Relaxed surfaces of P (P-1)

Miller indices refer to the conventional cell with roughly a = 5.5 Å, b = 10.9 Å, c = 11.0 Å, alpha = 94.7°, beta = 99.8°, gamma = 100.5°. A slab's termination, or an adsorbate's site, needn't be the most stable one. Unless it was free, the lattice is the bulk crystal's, which may come from another functional.

A (1-20) slab (P72), relaxed in r2SCAN+rVV10 with the first 24 atoms held:
72
Lattice="10.9613 0 0 2.5483 13.6291 0 0 0 24.7835" pbc="T T F"
P 4.375 2.796 11.001
P 4.937 9.228 11.197
P 11.811 6.715 11.284
P 12.884 13.431 11.393
P 8.719 11.061 11.49
P 7.566 4.12 11.605
P 2.952 1.373 11.873
P 2.918 6.38 11.926
P 5.109 1.022 12.065
P 10.743 10.445 12.064
P 5.252 11.187 12.131
P 10.377 1.81 12.267
P 1.349 4.968 12.516
P 6.618 5.756 12.718
P 9.023 9.22 12.652
P 3.532 9.962 12.72
P 8.808 0.398 12.857
P 8.774 5.405 12.91
P 4.16 2.658 13.178
P 5.556 9.346 13.294
P 1.39 6.976 13.391
P 10.876 0.063 13.5
P 9.337 11.179 13.587
P 7.351 3.982 13.782
P 5.284 6.341 6.892
P 5.739 12.857 6.911
P 12.81 10.029 7.001
P 7.181 0.811 7.143
P 11.144 3.265 7.153
P 8.585 7.54 7.435
P 3.909 4.789 7.61
P 6.076 4.465 7.714
P 3.894 9.91 7.786
P 9.161 0.257 7.909
P 3.691 1.048 8.03
P 11.353 5.249 8.065
P 2.425 8.376 8.324
P 9.966 12.649 8.394
P 7.604 9.175 8.524
P 4.477 13.5 8.589
P 9.714 3.929 8.683
P 9.744 8.79 8.817
P 5.121 5.93 9.033
P 6.482 12.706 8.965
P 2.228 10.403 9.123
P 0.816 3.449 9.24
P 7.622 1.015 9.276
P 8.261 7.378 9.593
P 6.014 13.029 15.191
P 10.91 3.329 15.544
P 4.104 5.763 15.507
P 12.047 10.004 15.661
P 6.605 0.848 15.751
P 7.792 7.701 15.819
P 4.531 11.617 15.967
P 2.012 2.849 16.101
P 9.797 6.907 16.195
P 6.671 11.232 16.26
P 4.309 7.758 16.389
P 11.849 12.032 16.46
P 0.373 1.529 16.718
P 8.035 5.73 16.753
P 2.565 6.521 16.875
P 10.38 10.497 16.997
P 5.65 2.314 17.069
P 7.817 1.989 17.173
P 5.689 12.867 17.348
P 11.543 3.513 17.63
P 4.545 5.967 17.64
P 12.426 10.378 17.782
P 6.442 0.437 17.891
P 8.536 7.551 17.872

A (011) slab (P48), relaxed in r2SCAN+rVV10 with the first 17 atoms held:
48
Lattice="5.4783 0 0 -0.2357 15.9161 0 0 0 27.8822" pbc="T T F"
P 1.399 10.255 11.13
P 5.087 14.657 11.668
P 2.511 1.098 11.908
P 3.498 13.186 12.01
P 1.084 2.684 12.401
P -0.029 12.944 12.986
P 3.073 2.663 13.337
P 4.093 14.54 13.626
P 1.578 1.161 13.898
P 0.203 5.915 13.984
P 2.891 8.842 14.205
P 2.895 10.965 14.758
P 1.108 9.742 15.108
P 2.005 5.597 15.196
P 0.218 4.375 15.545
P 0.222 6.498 16.099
P 2.91 9.425 16.32
P 2.068 14.04 6.791
P 4.926 1.084 6.923
P 4.968 3.187 7.552
P 3.167 1.978 7.886
P 3.824 13.69 8.062
P 2.013 12.483 8.336
P 2.019 14.597 8.907
P 4.982 1.594 9.053
P 3.521 6.373 9.245
P 0.81 8.901 9.513
P 2.023 4.877 9.828
P 4.91 10.472 10.179
P 4.043 4.814 10.692
P 2.655 6.409 11.263
P 5.318 8.755 11.477
P 1.431 14.228 16.428
P 4.391 0.851 16.692
P 0.062 12.608 16.976
P 3.158 2.517 17.394
P 2.055 12.726 17.897
P 5.098 2.111 18.337
P 0.511 14.192 18.421
P 3.412 0.745 18.654
P 3.218 6.466 18.839
P 0.419 9.015 19.041
P 1.562 5.128 19.357
P 4.54 10.6 19.702
P 3.543 4.84 20.263
P 1.087 10.46 20.543
P 2.312 6.564 20.833
P 5.05 8.96 21.062

A (100) slab (P72), relaxed in r2SCAN+rVV10 with the first 32 atoms held:
72
Lattice="10.7917 0 0 -0.7768 10.9337 0 0 0 30.0068" pbc="T T F"
P 5.291 7.545 11.07
P -0.53 9.79 11.59
P 4.857 9.588 11.735
P 1.164 4.162 12.114
P 8.401 5.122 12.513
P 1.082 6.318 12.508
P 1.412 9.887 12.599
P 2.986 5.242 12.684
P 8.07 1.623 12.819
P 4.512 2.152 13.332
P 8.199 7.137 13.353
P 6.658 5.618 13.742
P 10.047 1.448 13.752
P 7.729 10.863 14.141
P 1.402 4.914 14.162
P 8.635 5.443 14.675
P 2.927 1.824 14.81
P 3.725 8.113 14.895
P 4.831 0.748 14.987
P 8.304 1.944 14.982
P 4.75 2.904 15.38
P 0.279 8.412 15.76
P 5.666 8.21 15.905
P 4.266 6.579 16.364
P -0.155 10.455 16.424
P 9.236 8.823 16.884
P 3.832 8.621 17.029
P 0.138 3.195 17.408
P 7.375 4.155 17.807
P 0.057 5.351 17.802
P 0.386 8.92 17.893
P 7.174 6.17 18.647
P 2.12 5.149 6.934
P 9.353 6.002 7.158
P 2.119 7.306 7.33
P 3.999 6.178 7.412
P 9.109 2.43 7.454
P 9.178 8.065 7.885
P 5.543 3.045 8.073
P 0.318 2.132 8.307
P 7.658 6.572 8.424
P 9.46 0.798 8.878
P 2.481 5.893 8.962
P 9.67 6.453 9.28
P 3.979 2.713 9.578
P 9.482 2.876 9.568
P 4.819 9.101 9.597
P 5.921 1.712 9.775
P 5.766 3.873 10.09
P 1.311 9.464 10.446
P 6.725 9.16 10.674
P 1.609 0.533 11.197
P 1.962 4.278 17.963
P 7.162 0.727 18.291
P 3.564 1.223 18.587
P 5.612 4.667 19.002
P 9.12 0.392 19.219
P 0.39 3.948 19.453
P 6.732 9.855 19.483
P 1.977 0.853 20.05
P 7.567 4.47 19.974
P 3.089 10.68 20.176
P 2.563 7.032 20.288
P 7.387 0.876 20.47
P 3.816 1.887 20.658
P 9.768 7.574 20.883
P 4.555 7.223 21.173
P 3.185 5.657 21.875
P 9.984 9.355 22.133
P 8.148 8.156 22.236
P 2.779 7.762 22.342
P 10.028 7.364 23.049

A (02-1) slab (P72), relaxed in r2SCAN+rVV10 with the first 38 atoms held:
72
Lattice="5.4783 0 0 0.1099 23.0715 0 0 0 30.0782" pbc="T T F"
P 4.912 3.689 11.094
P 0.328 10.949 11.195
P 2.732 15.714 11.539
P 4.405 22.765 11.762
P 1.221 4.459 12.106
P 0.313 12.964 12.062
P 2.115 11.719 12.207
P 3.472 20.935 12.545
P 1.824 7.827 13.175
P 0.914 18.214 13.219
P 3.776 6.83 13.305
P 0.332 11.205 13.374
P 2.978 22.883 13.419
P 4.967 22.003 13.74
P 5.398 16.348 13.821
P 3.413 8.68 14.422
P 3.844 3.024 14.503
P 0.355 2.145 14.824
P 3.001 13.823 14.869
P 5.035 18.198 14.938
P 2.419 6.814 15.024
P 1.509 17.2 15.068
P 5.339 4.093 15.698
P 1.218 13.309 16.036
P 2.112 20.569 16.137
P 3.02 12.064 16.181
P 4.406 2.262 16.481
P 0.601 9.314 16.704
P 3.005 14.079 17.048
P 2.097 22.583 17.004
P 3.899 21.339 17.149
P 5.147 7.483 17.487
P 3.608 17.447 18.118
P 2.588 4.762 18.161
P 0.081 16.45 18.247
P 2.116 20.825 18.316
P 4.652 9.432 18.361
P 1.163 8.552 18.682
P 2.855 13.196 6.892
P 1.842 11.363 7.557
P 0.909 19.976 7.908
P 4.671 8.667 8.277
P 1.221 13.31 8.351
P 1.12 22.003 8.72
P 3.523 6.858 8.772
P 3.155 12.453 8.928
P 2.79 20.585 8.858
P 2.163 16.579 9.608
P 1.23 4.171 9.934
P 4.151 15.677 9.87
P 3.333 8.654 10.008
P 5.188 7.491 10.052
P 0.996 20.285 10.072
P 3.672 17.576 10.852
P 1.224 2.432 11.274
P 1.646 2.85 18.681
P 0.195 12.609 19.39
P 5.195 18.293 19.375
P 4.768 0.321 19.737
P 1.141 4.663 19.805
P 2.132 11.721 19.909
P 3.126 3.747 20.026
P 4.198 16.423 19.963
P 1.587 13.7 20.68
P 3.772 7.153 20.939
P 2.99 -0.002 20.971
P 4.889 21.832 21.272
P 0.565 11.903 21.429
P 4.797 0.876 21.854
P 0.086 7.751 22.046
P 3.73 8.946 22.189
P 3.819 6.96 23.119

A (1-10) slab (P72), relaxed in r2SCAN+rVV10 with the first 30 atoms held:
72
Lattice="10.9613 0 0 1.6565 11.0271 0 0 0 29.7699" pbc="T T F"
P 2.952 2.66 11.837
P 10.336 1.024 11.988
P 10.377 3.213 12.036
P 5.109 2.408 12.148
P 4.16 4.343 12.557
P 7.351 5.797 12.614
P 7.827 9.895 12.976
P 8.808 2.13 13.117
P 4.045 8.087 13.4
P 4.36 10.254 13.522
P 9.851 9.542 13.741
P 10.876 2.064 13.838
P 10.92 5.795 14.434
P 2.64 9.344 14.531
P 8.131 8.632 14.75
P 8.446 10.798 14.872
P 2.026 5.729 15.155
P 4.664 8.991 15.296
P 3.483 2.062 15.658
P 6.674 3.515 15.715
P 5.726 5.451 16.125
P 11.419 4.645 16.236
P 11.46 6.835 16.284
P 7.882 5.199 16.436
P 2.061 1.075 17.005
P 9.485 1.629 17.204
P 11.101 10.467 17.156
P 4.217 0.823 17.315
P 3.269 2.759 17.725
P 6.459 4.213 17.782
P 11.093 2.589 6.773
P 1.011 4.595 6.915
P 7.201 0.384 7.669
P 9.941 4.235 7.656
P 4.931 9.768 8.082
P 3.598 0.897 8.327
P 9.199 0.179 8.551
P 0.693 3.401 8.726
P 11.819 7.401 9.184
P 3.591 10.944 9.364
P 7.713 1.493 9.488
P 9.118 10.346 9.571
P 2.943 7.271 9.85
P 5.651 10.555 9.994
P 4.376 3.648 10.492
P 7.611 5.132 10.544
P 1.38 6.179 10.929
P 6.655 7.064 10.967
P 1.467 8.364 11.053
P 8.805 6.802 11.318
P 7.873 0.545 18.217
P 6.923 8.489 18.27
P 3.134 6.381 18.642
P 3.411 8.554 18.743
P 8.953 7.892 18.837
P 9.91 0.479 19.026
P 9.976 4.3 19.653
P 1.7 7.626 19.749
P 7.23 7.061 19.907
P 7.767 9.174 20.171
P 1.039 3.89 20.378
P 3.726 7.317 20.531
P 2.606 0.431 20.747
P 5.864 2.031 20.811
P 10.271 3.008 21.397
P 4.682 3.768 21.423
P 10.645 5.164 21.549
P 6.863 3.8 21.631
P 2.776 10.521 22.051
P 4.916 10.274 22.469
P 2.299 1.196 22.773
P 5.657 2.514 22.937

A (012) slab (P72), relaxed in r2SCAN+rVV10 with the first 24 atoms held:
72
Lattice="5.4783 0 0 -2.2556 24.7878 0 0 0 25.4979" pbc="T T F"
P 0.875 24.075 11.42
P 0.491 13.806 11.543
P 0.871 21.883 11.503
P 4.498 5.348 11.595
P -0.936 15.467 11.556
P 3.141 7.06 11.747
P 3.303 11.48 11.995
P 1.77 2.84 12.068
P 3.661 19.016 12.138
P -0.912 23.006 12.108
P 1.053 15.717 12.459
P 1.714 10.171 12.746
P -0.385 7.111 12.752
P 0.276 1.564 13.039
P -0.442 14.441 13.43
P -0.015 19.063 13.39
P 0.89 23.053 13.36
P 3.504 5.801 13.503
P 3.666 10.221 13.751
P 2.264 1.814 13.942
P 2.309 11.933 13.902
P 0.838 3.476 13.955
P -1.798 20.186 13.995
P 3.676 17.994 14.078
P 2.959 14.558 6.748
P 2.91 12.364 6.767
P 1.055 5.813 6.87
P 2.597 4.262 7.034
P -1.263 20.445 6.978
P 2.982 22.26 7.015
P -0.026 1.832 7.402
P 1.151 13.507 7.416
P 0.286 9.457 7.521
P 1.51 18.063 7.466
P 2.999 6.282 7.786
P -0.504 22.262 7.943
P 3.756 0.631 8.099
P 0.008 16.829 8.486
P 2.961 13.478 8.651
P 1.572 4.991 8.83
P 2.034 9.578 8.842
P 3.33 21.139 8.86
P 0.209 0.517 9.136
P 4.46 2.323 9.298
P 0.204 10.679 9.34
P 2.036 17.012 9.314
P 0.665 18.718 9.383
P 0.242 8.491 9.487
P 1.086 8.79 16.011
P -1.592 23.351 16.115
P 4.771 0.269 16.184
P 1.124 6.602 16.158
P 2.347 14.958 16.2
P 1.12 16.764 16.362
P 1.222 20.93 16.638
P 4.773 7.703 16.656
P -0.244 12.29 16.668
P 3.846 3.803 16.846
P 1.32 0.452 17.012
P 3.051 16.65 17.399
P -0.423 19.807 17.555
P 3.808 10.999 17.712
P 1.043 7.824 17.977
P 3.041 24.006 18.032
P 0.177 3.774 18.082
P 1.355 15.449 18.096
P 4.21 13.019 18.464
P 1.569 19.809 18.483
P 0.336 21.624 18.52
P 0.274 11.468 18.628
P 3.897 4.918 18.731
P 3.848 2.723 18.75

A (010) slab (P48), relaxed in r2SCAN+rVV10:
48
Lattice="5.4783 0 0 1.7842 10.8151 0 0 0 34.592" pbc="T T F"
P 6.565 7.743 6.808
P 5.55 1.41 7.915
P 4.861 7.528 8.176
P 1.996 0.465 8.391
P 1.266 6.486 8.598
P 1.719 2.615 8.72
P 6.63 8.662 8.795
P 0.688 1.162 9.999
P 4.378 4.254 10.506
P 3.784 8.504 11.532
P 2.841 5.108 11.812
P 3.405 3 12.027
P 5.29 10.014 12.044
P 5.805 7.886 12.138
P 4.81 4.571 12.631
P 4.431 8.739 13.614
P 0.765 0.957 13.857
P 2.023 6.543 15.237
P 7.121 10.369 15.286
P 2.039 4.353 15.354
P 4.981 1.708 15.482
P 1.487 0.877 15.924
P 3.803 5.496 15.982
P 1.975 5.549 17.192
P 4.706 8.592 17.4
P 2.878 8.644 18.61
P 3.41 2.448 18.668
P 5.394 1.617 19.11
P 4.642 9.787 19.238
P 5.039 3.771 19.306
P 4.659 7.598 19.355
P 4.132 2.368 20.735
P 2.25 5.402 20.978
P 1.872 9.569 21.961
P 1.392 4.126 22.548
P 6.355 6.254 22.454
P 1.492 0.325 22.565
P 3.84 9.032 22.78
P 2.897 5.636 23.06
P 2.303 9.887 24.086
P 4.209 2.163 24.593
P 5.53 5.479 25.797
P 3.178 0.711 25.872
P 5.415 7.654 25.994
P 2.901 2.86 26.201
P 1.82 6.613 26.416
P 4.826 1.915 26.677
P 5.594 6.397 27.784

A (001) slab (P24), relaxed in r2SCAN+rVV10:
24
Lattice="5.4783 0 0 -2.0199 10.601 0 0 0 23.7452" pbc="T T F"
P 2.336 2.611 6.767
P 2.281 4.6 7.695
P 4.102 3.384 7.814
P 0.976 9.698 7.841
P 2.919 10.535 8.445
P 2.508 8.398 8.718
P 2.319 2.806 8.947
P -0.11 6.322 10.002
P 1.48 9.883 9.962
P 3.67 5.61 11.192
P -1.052 7.645 11.482
P -0.255 2.407 11.604
P 0.146 5.933 12.141
P 0.942 0.694 12.263
P 1.699 2.73 12.553
P 0 2.017 13.743
P 1.868 9.057 13.783
P 3.049 5.534 14.799
P 0.841 10.543 15.027
P 0.429 8.406 15.3
P 1.266 4.955 15.931
P 2.373 9.242 15.905
P 3.087 3.739 16.051
P 3.033 5.728 16.978

A (-111) slab (P72), relaxed in r2SCAN+rVV10:
72
Lattice="11.1508 0 0 0.0707 11.4284 0 0 0 27.8726" pbc="T T F"
P 0.573 1.703 7.037
P 9.673 2.476 7.12
P 6.595 10.453 7.242
P 8.753 10.055 7.308
P 5.097 6.866 7.469
P 3.207 7.98 7.503
P 0.208 3.791 7.614
P 3.263 5.889 8.173
P 6.776 3.897 8.764
P 7.84 11.394 8.784
P 7.436 9.246 8.868
P 10.801 2.163 8.967
P 3.424 2.086 9.163
P 3.86 11.356 9.319
P 8.196 5.429 9.44
P 4.207 7.455 9.377
P 0.294 9.677 9.526
P 0.218 7.484 9.581
P 4.858 1.324 10.633
P 7.987 3.552 10.556
P 6.372 5.032 10.594
P 2.715 0.971 10.915
P 1.288 8.589 11.148
P 10.248 8.652 11.057
P 2.621 4.557 11.643
P 0.428 4.616 11.658
P 10.289 0.497 12.288
P 8.099 0.427 12.352
P 6.652 8.482 12.395
P 4.799 9.646 12.553
P 1.504 3.552 13.246
P 1.576 5.742 13.158
P 4.851 7.568 13.252
P 8.693 5.823 13.512
P 9.193 1.797 13.67
P 5.285 3.884 13.841
P 9.335 11.065 14.032
P 5.356 1.724 14.202
P 5.926 9.126 14.36
P 9.769 7.381 14.621
P 1.965 11.397 14.627
P 1.893 9.207 14.714
P 9.821 5.303 15.32
P 6.45 3.094 15.521
P 7.968 6.467 15.478
P 4.26 3.024 15.584
P 3.041 10.333 16.215
P 0.848 10.392 16.23
P 2.181 6.36 16.725
P 4.372 6.297 16.816
P 0.683 2.549 16.957
P 9.691 2.197 17.24
P 8.248 9.917 17.279
P 6.633 11.397 17.317
P 3.175 5.272 18.346
P 3.251 7.465 18.292
P 6.424 9.52 18.433
P 10.413 7.494 18.495
P 10.76 3.593 18.554
P 11.125 1.434 18.709
P 3.748 1.358 18.906
P 7.184 5.703 19.005
P 6.779 3.555 19.088
P 7.844 11.052 19.109
P 0.206 9.06 19.7
P 3.261 11.158 20.258
P 0.262 6.969 20.369
P 9.523 8.083 20.404
P 8.024 4.496 20.631
P 5.867 4.894 20.564
P 4.876 1.044 20.753
P 2.825 1.817 20.836

A (01-2) slab (P72), relaxed in r2SCAN+rVV10 with the first 38 atoms held:
72
Lattice="5.4783 0 0 0.3456 22.7714 0 0 0 30.1345" pbc="T T F"
P 2.06 3.773 11.298
P 5.276 14.375 11.331
P 5.257 16.564 11.479
P 0.564 7.431 11.827
P 2.654 1.8 12.041
P 3.473 15.415 12.031
P 2.176 19.163 12.328
P 3.648 3.609 12.799
P 2.351 7.357 13.097
P 3.17 20.972 13.086
P 5.26 15.34 13.3
P 0.567 6.207 13.648
P 0.548 8.396 13.797
P 3.764 18.999 13.829
P 4.394 11.814 13.856
P 2.405 12.69 14.186
P 5.382 0.704 14.346
P 1.813 19.84 14.38
P 0.836 2.603 14.944
P 2.968 10.824 15.191
P 3.9 12.723 15.788
P 2.337 16.359 15.754
P 1.399 0.737 15.949
P 4.888 1.614 16.278
P 3.256 5.031 16.338
P 0.385 17.2 16.305
P 3.237 7.22 16.487
P 4.368 20.859 16.834
P 1.454 6.071 17.038
P 0.98 15.227 17.048
P 0.156 9.819 17.336
P 1.974 17.036 17.806
P 1.15 11.628 18.093
P 0.676 20.784 18.104
P 3.24 5.996 18.307
P 4.371 19.635 18.655
P 1.744 9.655 18.837
P 4.353 21.824 18.804
P 2.436 16.954 6.851
P 3.545 5.798 7.413
P 4.767 7.53 7.993
P 4.251 16.717 8.063
P 2.477 15.501 8.493
P 5.365 5.513 8.606
P 0.84 21.141 8.726
P 2.463 17.645 8.929
P 4.37 22.049 9.197
P 1.919 9.998 9.344
P 3.6 6.453 9.498
P 2.961 11.873 9.834
P 4.964 20.163 10.142
P 0.489 22.033 10.696
P 4.016 2.93 10.75
P 3.395 10.044 10.961
P 1.466 11.055 11.211
P 2.338 2.372 18.924
P 0.409 3.383 19.174
P 5.266 10.497 19.384
P 3.661 14.166 19.439
P 4.664 16.036 19.992
P 0.843 1.554 20.301
P 0.204 6.974 20.637
P 1.885 3.429 20.79
P 5.258 14.15 20.938
P 1.687 18.554 21.205
P 3.31 15.058 21.409
P 3.918 7.915 21.529
P 1.672 20.698 21.641
P 4.515 5.898 22.141
P 5.377 19.482 22.071
P 0.259 7.63 22.722
P 1.714 19.245 23.284

A (10-2) slab (P72), relaxed in r2SCAN+rVV10:
72
Lattice="10.7917 0 0 -2.8276 13.8962 0 0 0 24.885" pbc="T T F"
P 2.619 2.631 6.691
P 5.619 5.725 6.99
P 9.272 4.751 7.068
P 8.142 12.311 7.342
P 6.728 0.525 7.403
P 1.102 11.224 7.408
P 5.875 7.835 7.545
P 0.364 5.477 7.93
P 9.404 6.793 7.864
P 3.991 6.8 7.991
P 3.257 1.094 8.121
P 8.59 1.068 8.428
P 8.481 10.423 8.408
P 3.012 10.69 8.351
P 1.388 2.183 8.451
P 6.8 2.297 8.702
P 3.307 3.209 8.689
P 1.218 9.492 8.753
P 6.668 11.587 8.801
P 5.812 6.292 9.097
P 9.433 5.076 9.224
P -2.179 12.332 9.48
P 6.888 0.292 9.575
P 1.386 11.522 9.558
P 1.818 6.456 11.024
P 4.578 9.214 11.093
P 8.24 8.334 11.193
P 9.949 1.945 11.525
P 2.875 0.783 11.626
P 5.47 3.857 11.713
P 2.062 4.513 12.006
P -0.672 9.082 12.041
P 4.734 11.216 11.977
P 2.94 10 12.318
P 0.287 5.727 12.423
P 8.263 10.201 12.353
P 10.244 0.021 12.532
P 7.429 4.495 12.462
P 4.775 0.222 12.567
P 8.388 1.14 12.844
P 5.654 5.709 12.879
P 0.154 12.903 12.908
P 2.246 6.365 13.172
P 4.84 9.439 13.259
P 8.559 8.277 13.36
P 10.267 1.888 13.692
P 3.137 1.009 13.792
P 5.897 3.766 13.861
P 0.827 9.93 15.31
P 3.502 12.596 15.327
P 7.067 11.786 15.405
P 9.074 5.147 15.661
P 1.904 3.93 15.788
P 6.497 0.73 16.132
P -1.78 12.531 16.084
P 4.409 7.013 16.196
P 0.916 7.925 16.183
P 6.328 8.039 16.434
P -0.875 9.155 16.457
P 1.876 13.429 16.534
P 7.198 13.695 16.477
P 4.459 9.128 16.764
P 3.724 3.422 16.894
P 9.103 3.429 17.021
P 7.352 4.745 16.955
P 1.84 2.387 17.34
P 0.988 9.697 17.482
P 7.537 11.808 17.543
P 3.786 12.895 17.477
P 9.235 5.472 17.817
P 2.097 4.497 17.895
P 5.096 7.591 18.194

A (01-1) slab (P48), relaxed in r2SCAN+rVV10:
48
Lattice="5.4783 0 0 3.8041 14.3308 0 0 0 28.1695" pbc="T T F"
P 5.889 6.473 6.865
P 4.216 11.522 6.987
P 7.749 12.511 7.259
P 2.356 3.166 7.386
P 4.343 2.237 7.548
P 2.229 7.026 7.964
P 5.883 8.23 8.181
P 3.917 12.925 8.642
P 2.928 10.968 8.668
P 2.698 1.546 8.822
P 5.981 6.216 9.038
P 3.595 3.519 9.157
P 5.681 10.824 11.09
P 3.206 8.105 11.239
P 6.644 12.798 11.185
P 6.306 3.279 11.418
P 5.414 1.272 11.505
P 3.228 6.033 11.961
P 6.913 7.27 12.225
P 7.227 11.223 12.592
P 5.256 12.176 12.761
P 1.421 1.879 12.998
P 4.891 2.777 13.012
P 3.241 7.692 13.394
P 7.826 13.964 14.776
P 2.371 4.548 15.157
P 5.842 5.446 15.171
P 5.811 9.48 15.408
P 3.84 10.433 15.578
P 0.35 0.056 15.945
P 4.034 1.292 16.209
P 1.849 6.053 16.665
P 6.434 4.047 16.752
P 7.861 13.551 16.93
P 4.423 8.859 16.984
P 5.385 10.832 17.08
P 3.668 3.807 19.013
P 1.282 1.109 19.131
P 4.565 5.779 19.348
P 7.149 8.731 19.527
P 8.139 10.688 19.502
P 5.184 13.427 19.989
P 5.034 0.3 20.206
P 2.919 5.088 20.621
P 4.907 4.159 20.783
P 3.318 9.145 20.91
P 6.851 10.134 21.182
P 1.374 0.852 21.304

A (10-1) slab (P72), relaxed in r2SCAN+rVV10:
72
Lattice="10.7917 0 0 -1.8022 11.2856 0 0 0 28.6996" pbc="T T F"
P 2.162 8.427 6.874
P 9.207 9.409 7.074
P 9.436 7.24 7.304
P 2.214 6.299 7.41
P 4.045 7.505 7.522
P 6.723 0.07 7.967
P 2.588 2.367 8.127
P 7.696 8.253 8.172
P 3.223 0.373 8.792
P 2.429 7.828 8.962
P -1.108 8.563 9.035
P 8.559 0.152 9.165
P 9.254 4.185 9.241
P 1.348 1.225 9.535
P 5.574 5.045 9.579
P 6.786 1.263 9.812
P 4.999 10.363 9.918
P 3.261 2.061 10.189
P 0.376 4.61 10.226
P 9.346 5.62 10.899
P 4.002 5.489 11.039
P 5.807 6.732 10.963
P 9.61 3.478 11.284
P 5.924 4.675 11.711
P 1.081 10.009 11.967
P 8.19 11.114 12.332
P 8.426 8.939 12.486
P 1.1 7.899 12.566
P 2.94 9.088 12.679
P 5.475 1.481 13.202
P 6.589 9.888 13.205
P 1.676 4.244 13.552
P 2.046 2.093 13.749
P 7.454 1.91 14.04
P 1.3 9.473 14.082
P 8.467 10.184 14.298
P 8.238 5.991 14.402
P 4.613 6.701 14.618
P 0.262 2.978 14.66
P 5.669 2.795 14.951
P 6.039 0.644 15.148
P 2.241 3.407 15.497
P -0.676 6.286 15.495
P 2.974 7.086 16.021
P 4.813 8.275 16.133
P 8.279 7.235 16.213
P 8.514 5.06 16.367
P 4.832 6.165 16.733
P 1.791 0.214 16.988
P 8.898 1.41 17.416
P 0.106 9.442 17.736
P 1.911 10.685 17.66
P 7.359 10.554 17.801
P 7.34 0.278 18.474
P 4.454 2.827 18.51
P 0.914 5.812 18.781
P 0.929 3.626 18.887
P 0.339 11.129 19.121
P 6.367 3.664 19.165
P 9.253 0.703 19.459
P 9.948 4.736 19.535
P 7.021 7.611 19.665
P 3.484 8.346 19.738
P 4.493 4.515 19.907
P 9.009 7.921 20.528
P 5.128 2.522 20.572
P 0.992 4.819 20.733
P 1.869 8.669 21.178
P 3.7 9.875 21.289
P 7.269 8.934 21.396
P 7.498 6.765 21.626
P 3.751 7.747 21.825
